Relaxed structures from a DFT study of these cases:
- bis(ethylcyclopentadienyl)ruthenium adsorbed on a full inhibitor layer of HCOOH (bound by HCOOH + NH2* → CHO2* + NH3; 4.3 per nm²) on amorphous Si3N4 with 4.3 NH2 and 4.3 NH per nm²
- the reaction N-H* + Ru(EtCp)2 → N-Ru(EtCp)* + EtCpH (Ru(EtCp)2 = bis(ethylcyclopentadienyl)ruthenium) at a full inhibitor layer of HCOOH (bound by HCOOH + NH2* → CHO2* + NH3; 4.3 per nm²) on amorphous Si3N4 with 4.3 NH2 and 4.3 NH per nm²
- the reaction [CHO2]* + Ru(EtCp)2 → EtCp* + [CHO2]Ru(EtCp) (Ru(EtCp)2 = bis(ethylcyclopentadienyl)ruthenium) at a full inhibitor layer of HCOOH (bound by HCOOH + NH2* → CHO2* + NH3; 4.3 per nm²) on amorphous Si3N4 with 4.3 NH2 and 4.3 NH per nm²
- bis(ethylcyclopentadienyl)ruthenium adsorbed on a full inhibitor layer of HCOOH (bound by HCOOH + NH2* → CHO2* + NH3; 4.3 per nm²), less one molecule per cell, on amorphous Si3N4 with 4.3 NH2 and 4.3 NH per nm²
- the reaction N-H* + Ru(EtCp)2 → N-Ru(EtCp)* + EtCpH (Ru(EtCp)2 = bis(ethylcyclopentadienyl)ruthenium) at a full inhibitor layer of HCOOH (bound by HCOOH + NH2* → CHO2* + NH3; 4.3 per nm²), less one molecule per cell, on amorphous Si3N4 with 4.3 NH2 and 4.3 NH per nm²
- the reaction [CHO2]* + Ru(EtCp)2 → EtCp* + [CHO2]Ru(EtCp) (Ru(EtCp)2 = bis(ethylcyclopentadienyl)ruthenium) at a full inhibitor layer of HCOOH (bound by HCOOH + NH2* → CHO2* + NH3; 4.3 per nm²), less one molecule per cell, on amorphous Si3N4 with 4.3 NH2 and 4.3 NH per nm²

They can include metastable forms and reference structures, such as a clean host or a free molecule. Learned potentials proposed many of the starting structures, and made any amorphous part.

A slab (C18H42N42O8RuSi31), relaxed in r2SCAN+rVV10 with the first 39 atoms held:
142
Lattice="10.7284 0 0 0.5929 10.8538 0 0 0 30" pbc="T T F"
H 2.188 4.547 6
H 5.754 2.33 6.18
H 10.494 4.261 6.169
H 3.997 7.335 6.398
H 6.981 8.052 6.417
H 3.483 2.948 6.589
H 6.258 10.457 6.727
H 5.228 4.859 6.786
Si 1.007 4.577 6.898
H 1.956 8.568 7.009
H 10.335 1.802 7.178
N 3.734 6.919 7.282
Si 5.192 1.868 7.478
N 3.711 2.662 7.536
N 8.811 6.255 7.483
H 2.967 10.382 7.474
N 5.474 0.144 7.553
H 8.732 0.884 7.606
H 11.187 8.916 7.608
N 0.959 6.191 7.706
Si 7.428 7.49 7.714
N 8.138 0.096 7.828
Si 4.791 5.75 7.882
Si 2.231 7.385 7.867
N 10.335 8.554 8.019
N 1.193 3.546 8.275
Si 10.277 6.88 8.401
N 3.258 10.443 8.433
Si 10.619 2.415 8.501
N 6.178 6.616 8.522
Si 6.697 0.455 8.707
N 6.376 2.136 8.839
Si 2.889 3.427 8.774
Si 9.291 9.658 8.783
Si 8.696 4.95 8.914
N 7.897 8.588 8.904
N 9.094 3.269 8.985
N 3.942 4.813 9.137
N 2.371 7.853 9.543
Si 2.265 0.797 9.608
N 0.542 1.14 9.565
Si 3.474 9.265 9.64
Si 7.496 3.032 9.841
N 9.809 5.953 9.796
N 7.268 4.739 9.88
N 3.103 2.251 9.971
N 4.971 8.639 10.033
Si 6.633 8.914 10.031
Si 6.415 6.195 10.21
N 7.096 10.527 10.34
N 9.637 10.522 10.313
Si 3.921 5.105 10.824
N 3.428 10.575 10.806
Si 10.532 0.228 10.888
N 7.063 7.573 11.05
Si 1.937 7.103 11.129
N 2.295 5.36 11.296
N 5.007 6.297 11.253
N 7.81 2.487 11.473
Si 10.023 5.769 11.468
Si 8.415 10.334 11.509
Si 3.691 2.441 11.581
N 4.663 3.793 11.573
Si 4.663 7.95 11.639
N 0.971 9.648 11.592
N 11.091 7.065 11.8
N 10.51 4.127 11.889
N 4.752 1.268 12.236
N 3.014 8.011 12.166
N 10.489 1.346 12.26
Si 9.439 2.749 12.252
Si 1.461 4.227 12.324
Si 4.381 10.705 12.254
N 8.937 8.865 12.379
N 2.218 2.678 12.483
H 4.994 4.056 12.496
N 8.675 5.997 12.5
Si 7.926 7.501 12.476
Si 10.632 8.595 12.526
Si 6.461 1.786 12.587
N 5.277 9.271 12.613
N 7.392 0.395 12.883
Si 2.082 9.372 12.918
Si 1.299 1.38 13.14
N 2.945 10.842 13.314
H 8.782 5.546 13.411
H 5.536 9.131 13.582
H 7.918 10.731 13.746
N 6.206 2.806 13.916
O 9.049 2.91 13.875
O 1.447 4.777 13.938
H 6.355 5.631 13.924
O 7.045 7.572 13.913
N 0.815 8.879 13.953
H 5.292 2.972 14.307
H 6.911 3.396 14.319
O 3.646 4.467 14.34
C 6.361 6.569 14.5
H 2.608 7.316 14.534
O 0.873 1.851 14.698
C 2.513 4.638 14.724
H 9.46 0.575 14.793
H 8.668 9.099 14.75
C 9.271 3.632 14.965
O 8.941 4.787 15.095
H 2.567 1.143 15.602
O 5.809 6.716 15.551
C 2.681 7.42 15.614
C 9.147 9.538 15.608
C 9.887 10.776 15.635
H 3.445 9.597 15.693
C 1.672 1.763 15.765
H 9.741 3.051 15.767
H 2.242 4.684 15.783
H 3.544 6.834 15.957
C 2.767 8.854 16.097
Ru 0.507 9.057 16.1
H 0.801 6.186 16.166
C 1.393 7.076 16.333
H 8.25 7.115 16.39
O 1.417 2.318 16.801
C 9.772 0.097 16.95
C 9.148 8.954 16.895
H 10.374 0.916 17.313
C 8.358 7.743 17.274
C 2.25 8.933 17.408
H 7.343 8.08 17.515
C 1.387 7.792 17.561
C 9.94 9.821 17.719
H 2.148 0.065 17.996
H 9.807 6.376 18.129
C 8.899 6.902 18.421
H 0.832 7.56 18.458
H 4.717 9.438 18.481
C 2.604 9.936 18.454
H 8.164 6.147 18.704
H 10.158 9.663 18.765
C 3.885 9.522 19.183
H 1.786 10.035 19.174
H 9.112 7.502 19.309
H 3.762 8.552 19.67
H 4.151 10.256 19.944

A slab (C11H32N42O8RuSi31), relaxed in r2SCAN+rVV10 with the first 39 atoms held:
125
Lattice="10.7284 0 0 0.5929 10.8538 0 0 0 30" pbc="T T F"
H 2.188 4.547 6
H 5.754 2.33 6.18
H 10.494 4.261 6.169
H 3.997 7.335 6.398
H 6.981 8.052 6.417
H 3.483 2.948 6.589
H 6.258 10.457 6.727
H 5.228 4.859 6.786
Si 1.007 4.577 6.898
H 1.956 8.568 7.009
H 10.335 1.802 7.178
N 3.734 6.919 7.282
Si 5.192 1.868 7.478
N 3.711 2.662 7.536
N 8.811 6.255 7.483
H 2.967 10.382 7.474
N 5.474 0.144 7.553
H 8.732 0.884 7.606
H 11.187 8.916 7.608
N 0.959 6.191 7.706
Si 7.428 7.49 7.714
N 8.138 0.096 7.828
Si 4.791 5.75 7.882
Si 2.231 7.385 7.867
N 10.335 8.554 8.019
N 1.193 3.546 8.275
Si 10.277 6.88 8.401
N 3.258 10.443 8.433
Si 10.619 2.415 8.501
N 6.178 6.616 8.522
Si 6.697 0.455 8.707
N 6.376 2.136 8.839
Si 2.889 3.427 8.774
Si 9.291 9.658 8.783
Si 8.696 4.95 8.914
N 7.897 8.588 8.904
N 9.094 3.269 8.985
N 3.942 4.813 9.137
N 2.371 7.853 9.543
Si 2.267 0.797 9.612
N 0.546 1.139 9.551
Si 3.481 9.263 9.637
Si 7.493 3.032 9.844
N 9.802 5.953 9.795
N 7.27 4.741 9.884
N 3.086 2.26 9.992
N 4.976 8.636 10.025
Si 6.637 8.919 10.036
Si 6.418 6.197 10.214
N 7.096 10.534 10.34
N 9.638 10.535 10.305
Si 3.924 5.092 10.825
N 3.428 10.568 10.811
Si 10.528 0.255 10.874
Si 1.952 7.071 11.101
N 7.045 7.584 11.076
N 5.007 6.287 11.244
N 2.289 5.338 11.268
N 7.798 2.484 11.476
Si 10.012 5.765 11.468
Si 8.417 10.348 11.505
Si 3.674 2.448 11.611
N 4.659 3.787 11.585
Si 4.688 7.94 11.632
N 0.969 9.674 11.585
N 11.099 7.065 11.75
N 10.496 4.125 11.891
N 3.024 7.988 12.142
N 10.496 1.357 12.241
N 4.74 1.269 12.252
Si 9.43 2.744 12.257
Si 1.447 4.24 12.338
N 8.955 8.874 12.34
Si 4.378 10.705 12.267
Si 10.635 8.583 12.433
H 5.005 4.061 12.5
N 8.682 6.021 12.516
Si 7.93 7.524 12.503
Si 6.456 1.78 12.597
N 2.216 2.701 12.551
N 5.261 9.27 12.613
Si 2.124 9.347 12.842
N 7.377 0.38 12.888
Si 1.286 1.383 13.175
N 2.923 10.824 13.316
H 8.773 5.552 13.421
H 5.59 9.148 13.562
H 8.043 10.753 13.773
N 6.188 2.825 13.905
O 9.031 2.876 13.872
O 1.384 4.971 13.867
O 7.086 7.669 13.942
N 0.876 8.771 13.896
O 3.615 5.084 14.154
H 6.35 5.757 14.181
H 6.873 3.44 14.307
H 5.29 2.885 14.356
C 2.49 5.331 14.517
O 0.825 1.829 14.71
C 6.393 6.751 14.651
C 9.202 3.596 14.974
O 8.844 4.746 15.085
H 2.25 5.888 15.431
Ru 10.597 8.773 15.538
O 5.869 7.033 15.687
H 1.427 0.185 15.778
H 9.65 3.02 15.792
C 0.888 1.139 15.863
H 7.819 8.695 16.343
H 2.76 7.905 16.465
H 9.333 6.522 16.752
C 8.817 8.698 16.755
O 0.398 1.562 16.874
H 8.684 0.022 17.021
C 9.62 7.539 16.976
C 9.585 9.844 17.101
H 1.167 6.1 17.352
C 2.686 7.641 17.522
C 10.902 7.957 17.46
C 10.873 9.396 17.528
H 3.476 6.924 17.749
C 1.309 7.068 17.843
H 0.952 10.042 17.836
H 2.884 8.544 18.103
H 1.239 6.866 18.92

A slab (C4H24N42O8Si31), relaxed in r2SCAN+rVV10 with the first 39 atoms held:
109
Lattice="10.7284 0 0 0.5929 10.8538 0 0 0 25" pbc="T T F"
H 2.188 4.547 6
H 5.754 2.33 6.18
H 10.494 4.261 6.169
H 3.997 7.335 6.398
H 6.981 8.052 6.418
H 3.483 2.948 6.589
H 6.258 10.457 6.727
H 5.228 4.859 6.786
Si 1.007 4.577 6.898
H 1.956 8.568 7.009
H 10.335 1.802 7.179
N 3.734 6.919 7.282
Si 5.192 1.868 7.478
N 3.711 2.662 7.536
N 8.811 6.255 7.483
H 2.967 10.382 7.474
N 5.474 0.144 7.553
H 8.732 0.884 7.606
H 11.187 8.916 7.608
N 0.959 6.191 7.706
Si 7.428 7.49 7.714
N 8.138 0.096 7.828
Si 4.791 5.75 7.882
Si 2.231 7.385 7.867
N 10.335 8.554 8.019
N 1.193 3.546 8.275
Si 10.277 6.88 8.401
N 3.258 10.443 8.433
Si 10.619 2.415 8.501
N 6.178 6.616 8.522
Si 6.697 0.455 8.707
N 6.376 2.136 8.839
Si 2.889 3.427 8.774
Si 9.291 9.658 8.783
Si 8.696 4.95 8.914
N 7.897 8.588 8.904
N 9.094 3.269 8.985
N 3.942 4.813 9.137
N 2.371 7.853 9.543
Si 2.267 0.798 9.614
N 0.543 1.145 9.571
Si 3.478 9.263 9.636
Si 7.495 3.03 9.841
N 9.804 5.953 9.79
N 7.273 4.741 9.892
N 3.095 2.257 9.984
N 4.976 8.64 10.024
Si 6.636 8.918 10.034
Si 6.417 6.198 10.214
N 7.101 10.529 10.337
N 9.643 10.532 10.313
Si 3.922 5.099 10.825
N 3.421 10.565 10.807
Si 10.53 0.256 10.9
Si 1.952 7.075 11.11
N 7.046 7.584 11.078
N 5.006 6.294 11.243
N 2.289 5.342 11.269
N 7.798 2.473 11.467
Si 10.021 5.752 11.459
Si 8.419 10.341 11.503
Si 3.681 2.451 11.603
N 4.65 3.801 11.597
Si 4.684 7.946 11.63
N 0.96 9.673 11.608
N 11.095 7.056 11.754
N 10.497 4.112 11.861
N 3.025 7.997 12.147
N 4.748 1.263 12.221
N 10.498 1.349 12.289
Si 9.431 2.734 12.26
Si 1.443 4.243 12.338
Si 4.376 10.71 12.259
Si 10.633 8.576 12.445
N 8.949 8.864 12.36
N 2.221 2.71 12.521
H 5.085 4.02 12.491
N 8.723 6.035 12.534
Si 7.928 7.513 12.504
Si 6.453 1.779 12.585
N 5.271 9.276 12.605
N 7.392 0.386 12.889
Si 2.123 9.361 12.86
Si 1.319 1.401 13.19
H 8.49 5.366 13.258
N 2.935 10.833 13.309
H 5.543 9.139 13.569
H 7.889 10.681 13.725
O 9.016 3.083 13.839
O 1.533 4.984 13.838
N 6.156 2.82 13.883
O 7.042 7.639 13.942
N 0.85 8.809 13.882
H 6.8 3.467 14.306
H 5.317 2.69 14.433
H 0.943 8.123 14.623
H 9.066 1.235 14.74
O 0.854 1.852 14.735
H 10.407 4.736 14.69
C 0.597 5.34 14.73
O 7.049 5.541 14.792
C 6.758 6.702 14.86
C 8.975 2.305 14.957
O 2.941 2.195 15.536
O 0.768 6.23 15.516
C 1.753 2.187 15.687
H 6.21 7.144 15.703
O 8.842 2.786 16.039
H 1.233 2.457 16.616

A slab (C18H42N42O8RuSi31), relaxed in r2SCAN+rVV10 with the first 39 atoms held:
142
Lattice="10.7284 0 0 0.5929 10.8538 0 0 0 30" pbc="T T F"
H 2.188 4.547 6
H 5.754 2.33 6.18
H 10.494 4.261 6.169
H 3.997 7.335 6.398
H 6.981 8.052 6.417
H 3.483 2.948 6.589
H 6.258 10.457 6.727
H 5.228 4.859 6.786
Si 1.007 4.577 6.898
H 1.956 8.568 7.009
H 10.335 1.802 7.178
N 3.734 6.919 7.282
Si 5.192 1.868 7.478
N 3.711 2.662 7.536
N 8.811 6.255 7.483
H 2.967 10.382 7.474
N 5.474 0.144 7.553
H 8.732 0.884 7.606
H 11.187 8.916 7.608
N 0.959 6.191 7.706
Si 7.428 7.49 7.714
N 8.138 0.096 7.828
Si 4.791 5.75 7.882
Si 2.231 7.385 7.867
N 10.335 8.554 8.019
N 1.193 3.546 8.275
Si 10.277 6.88 8.401
N 3.258 10.443 8.433
Si 10.619 2.415 8.501
N 6.178 6.616 8.522
Si 6.697 0.455 8.707
N 6.376 2.136 8.839
Si 2.889 3.427 8.774
Si 9.291 9.658 8.783
Si 8.696 4.95 8.914
N 7.897 8.588 8.904
N 9.094 3.269 8.985
N 3.942 4.813 9.137
N 2.371 7.853 9.543
Si 2.271 0.799 9.611
N 0.547 1.149 9.565
Si 3.49 9.259 9.645
Si 7.491 3.039 9.833
N 9.815 5.948 9.776
N 7.271 4.748 9.88
N 3.086 2.265 9.993
N 4.986 8.65 10.057
Si 6.643 8.915 10.055
Si 6.418 6.207 10.232
N 7.105 10.532 10.329
N 9.648 10.541 10.303
Si 3.93 5.092 10.821
N 3.419 10.571 10.81
Si 10.532 0.265 10.884
Si 1.973 7.076 11.112
N 4.994 6.297 11.219
N 7.018 7.602 11.158
N 2.302 5.343 11.29
Si 10.021 5.754 11.431
N 7.803 2.485 11.456
Si 8.422 10.339 11.488
Si 3.683 2.469 11.605
N 4.679 3.8 11.595
N 0.969 9.687 11.594
N 11.103 7.051 11.75
Si 4.732 7.942 11.687
N 10.502 4.116 11.862
N 3.037 8.01 12.142
N 4.741 1.277 12.214
Si 9.427 2.739 12.232
Si 4.388 10.718 12.249
N 10.499 1.357 12.275
Si 1.444 4.252 12.343
N 8.962 8.864 12.327
N 8.665 5.977 12.437
Si 10.638 8.584 12.402
H 4.951 4.135 12.522
Si 6.442 1.784 12.563
N 2.229 2.728 12.551
Si 7.927 7.511 12.614
N 5.302 9.314 12.632
Si 2.135 9.363 12.837
N 7.393 0.402 12.858
Si 1.316 1.405 13.176
H 8.651 5.349 13.229
N 2.933 10.841 13.313
H 5.369 9.147 13.635
H 7.773 10.68 13.66
O 9.003 3.077 13.833
O 1.461 5.016 13.852
N 0.849 8.801 13.861
N 6.189 2.703 13.96
O 4.439 5.095 14.094
H 5.254 2.903 14.285
O 4.943 7.256 14.315
H 6.864 3.325 14.363
C 4.19 6.214 14.519
C 7.766 7.379 14.548
H 0.939 8.044 14.529
H 6.912 5.275 14.629
H 8.865 7.179 14.594
H 9.051 1.205 14.671
O 0.788 1.851 14.712
H 10.349 4.687 14.691
C 0.515 5.327 14.724
H 8.945 9.74 14.676
C 8.954 2.268 14.915
H 3.271 6.384 15.105
C 7.187 6.165 15.177
O 0.636 6.232 15.518
C 7.6 8.418 15.646
C 1.588 2.226 15.721
O 2.787 2.219 15.698
C 8.465 9.662 15.652
H 2.514 8.544 15.831
H 7.871 10.569 15.794
H 4.118 10.704 15.815
O 8.795 2.716 16.016
H 5.679 0.951 16.136
Ru 5.403 8.14 16.221
C 6.99 6.35 16.521
C 3.302 8.745 16.541
C 4.183 9.876 16.505
H 10.265 10.475 16.541
H 0.982 2.545 16.582
H 10.174 8.71 16.594
C 9.59 9.629 16.689
C 7.351 7.714 16.856
C 5.553 1.178 17.196
H 6.676 5.584 17.216
H 4.625 1.742 17.287
H 6.386 1.819 17.487
C 3.684 7.899 17.602
C 5.112 9.751 17.6
H 9.211 9.685 17.712
H 7.633 8.041 17.848
H 3.225 6.955 17.855
H 7.106 10.317 18.098
C 6.113 10.772 18.05
C 4.815 8.502 18.245
H 5.273 0.187 19.084
H 5.339 8.103 19.102

A slab (C10H32N42O6Si31), relaxed in r2SCAN+rVV10 with the first 39 atoms held:
121
Lattice="10.7284 0 0 0.5929 10.8538 0 0 0 30" pbc="T T F"
H 2.188 4.547 6
H 5.754 2.33 6.18
H 10.494 4.261 6.169
H 3.997 7.335 6.398
H 6.981 8.052 6.417
H 3.483 2.948 6.589
H 6.258 10.457 6.727
H 5.228 4.859 6.786
Si 1.007 4.577 6.898
H 1.956 8.568 7.009
H 10.335 1.802 7.178
N 3.734 6.919 7.282
Si 5.192 1.868 7.478
N 3.711 2.662 7.536
N 8.811 6.255 7.483
H 2.967 10.382 7.474
N 5.474 0.144 7.553
H 8.732 0.884 7.606
H 11.187 8.916 7.608
N 0.959 6.191 7.706
Si 7.428 7.49 7.714
N 8.138 0.096 7.828
Si 4.791 5.75 7.882
Si 2.231 7.385 7.867
N 10.335 8.554 8.019
N 1.193 3.546 8.275
Si 10.277 6.88 8.401
N 3.258 10.443 8.433
Si 10.619 2.415 8.501
N 6.178 6.616 8.522
Si 6.697 0.455 8.707
N 6.376 2.136 8.839
Si 2.889 3.427 8.774
Si 9.291 9.658 8.783
Si 8.696 4.95 8.914
N 7.897 8.588 8.904
N 9.094 3.269 8.985
N 3.942 4.813 9.137
N 2.371 7.853 9.543
Si 2.265 0.796 9.611
N 0.541 1.145 9.572
Si 3.485 9.261 9.638
Si 7.494 3.035 9.835
N 9.809 5.95 9.786
N 7.272 4.744 9.887
N 3.09 2.257 9.983
N 4.981 8.643 10.033
Si 6.641 8.915 10.047
Si 6.422 6.206 10.22
N 7.103 10.53 10.338
N 9.643 10.529 10.318
Si 3.922 5.104 10.819
N 3.421 10.568 10.806
Si 10.531 0.254 10.899
Si 1.956 7.082 11.113
N 7.042 7.59 11.11
N 5.001 6.298 11.226
N 2.29 5.347 11.269
N 7.801 2.481 11.463
Si 10.014 5.762 11.451
Si 8.417 10.337 11.51
Si 3.679 2.455 11.596
N 4.648 3.804 11.59
N 0.961 9.675 11.614
Si 4.701 7.947 11.652
N 11.095 7.057 11.762
N 10.496 4.122 11.875
N 3.029 8.002 12.149
N 4.749 1.273 12.215
Si 9.435 2.735 12.249
Si 4.388 10.71 12.248
N 10.503 1.353 12.289
Si 1.447 4.248 12.333
Si 10.628 8.579 12.445
N 8.946 8.865 12.373
N 2.222 2.717 12.52
H 5.089 4.014 12.483
N 8.69 6.017 12.498
Si 6.45 1.788 12.565
Si 7.888 7.519 12.587
N 5.293 9.289 12.606
N 7.389 0.404 12.888
Si 2.129 9.361 12.86
Si 1.327 1.402 13.185
H 8.592 5.353 13.253
N 2.943 10.835 13.307
H 5.443 9.169 13.608
H 7.799 10.68 13.698
O 9.008 3.061 13.842
O 1.554 4.993 13.84
N 6.143 2.861 13.856
H 5.57 5.766 13.895
N 0.851 8.814 13.887
C 7.124 7.38 14.348
H 5.326 2.675 14.424
H 6.862 3.333 14.38
C 5.801 6.689 14.408
H 0.95 8.122 14.622
H 9.165 1.189 14.68
O 0.872 1.861 14.737
H 10.426 4.731 14.666
C 0.618 5.332 14.728
H 7.911 6.745 14.787
C 8.955 2.236 14.92
H 8.803 9.602 14.91
C 4.966 7.408 15.196
C 6.959 8.561 15.25
H 3.933 7.164 15.409
O 2.97 2.188 15.52
O 0.78 6.205 15.539
C 1.782 2.187 15.679
C 5.678 8.56 15.715
C 8.096 9.407 15.724
O 8.679 2.66 16.003
H 7.718 10.37 16.081
H 5.265 9.283 16.408
H 9.336 7.792 16.511
H 1.275 2.458 16.615
C 8.886 8.726 16.852
H 9.694 9.377 17.192
H 8.237 8.505 17.7

A molecule (C8H10O2Ru), relaxed in r2SCAN+rVV10:
21
C8H10O2Ru
O 0.942 1.099 -2.939
C 2.017 0.44 -3.042
O 2.238 -0.561 -2.302
H 2.77 0.743 -3.786
Ru 0.295 -0.278 -1.41
C -0.032 -1.416 0.341
C -0.285 -0.016 0.571
C 0.4 0.848 1.572
C -0.309 0.806 2.929
C -1.372 0.379 -0.292
C -1.73 -0.741 -1.09
C -0.897 -1.854 -0.699
H 0.735 -2.002 0.825
H 1.437 0.518 1.682
H 0.43 1.875 1.199
H -0.33 -0.211 3.324
H -1.34 1.151 2.84
H 0.203 1.442 3.652
H -1.785 1.374 -0.363
H -2.474 -0.755 -1.872
H -0.913 -2.839 -1.141
